Relaxed structures from a DFT study of the 180° domain wall on (11-20) in wurtzite LiI

They can include metastable forms and reference structures, such as a clean host or a free molecule. Learned potentials proposed many of the starting structures, and made any amorphous part.

The unit cell (LiI), relaxed in r2SCAN+rVV10:
{"group": "P6_3mc", "cell": {"a": 4.368, "c": 7.507}, "sites": [["I", "2b", "1/3", "2/3", 0.4324], ["Li", "2b", "1/3", "2/3", 0.0676]]}

The unit cell (LiI), relaxed in LDA:
{"group": "P6_3mc", "cell": {"a": 4.268, "c": 7.357}, "sites": [["I", "2b", "1/3", "2/3", 0.432], ["Li", "2b", "1/3", "2/3", 0.068]]}

The unit cell (LiI), relaxed in HSE06:
{"group": "P6_3mc", "cell": {"a": 4.405, "c": 7.548}, "sites": [["I", "2b", "1/3", "2/3", 0.4332], ["Li", "2b", "1/3", "2/3", 0.0668]]}

The unit cell (LiI), relaxed in r2SCAN:
{"group": "P6_3mc", "cell": {"a": 4.409, "c": 7.559}, "sites": [["I", "2b", "1/3", "2/3", 0.4329], ["Li", "2b", "1/3", "2/3", 0.0671]]}

The unit cell (LiI), relaxed in PBEsol:
{"group": "P6_3mc", "cell": {"a": 4.36, "c": 7.479}, "sites": [["I", "2b", "1/3", "2/3", 0.4327], ["Li", "2b", "1/3", "2/3", 0.0673]]}
